Relaxed crystal structures

Zr2AlC (P63/mmc), relaxed in PBE:
{"group": "P6_3/mmc", "cell": {"a": 3.321, "c": 14.594}, "sites": [["Zr", "4f", "1/3", "2/3", 0.0866], ["Al", "2d", "1/3", "2/3", 0.75], ["C", "2a", 0, 0, 0]]}

Ni2ZrAl (P63/mmc), no spin, relaxed in r2SCAN:
{"group": "P6_3/mmc", "cell": {"a": 4.07, "c": 8.071}, "sites": [["Zr", "2c", "1/3", "2/3", 0.25], ["Al", "2a", 0, 0, 0], ["Ni", "4f", "1/3", "2/3", 0.5832]]}

ZrZnGaAl (Pmmm), relaxed in r2SCAN:
{"group": "Pmmm", "cell": {"a": 4.08, "b": 4.044, "c": 4.013}, "sites": [["Zr", "1a", 0, 0, 0], ["Zn", "1f", 0.5, 0.5, 0], ["Al", "1d", 0.5, 0, 0.5], ["Ga", "1g", 0, 0.5, 0.5]]}

Zr2CdZnAl4 (P4/mmm), relaxed in r2SCAN:
{"group": "P4/mmm", "cell": {"a": 4.166, "c": 8.086}, "sites": [["Zr", "1a", 0, 0, 0], ["Zr", "1b", 0, 0, 0.5], ["Zn", "1c", 0.5, 0.5, 0], ["Cd", "1d", 0.5, 0.5, 0.5], ["Al", "4i", 0, 0.5, 0.2447]]}

ZrZnAl2 (I4/mmm), relaxed in r2SCAN:
{"group": "I4/mmm", "cell": {"a": 4.026, "c": 16.904}, "sites": [["Zr", "4e", 0, 0, 0.1171], ["Zn", "4e", 0, 0, 0.3752], ["Al", "4c", 0, 0.5, 0], ["Al", "4d", 0, 0.5, 0.25]]}
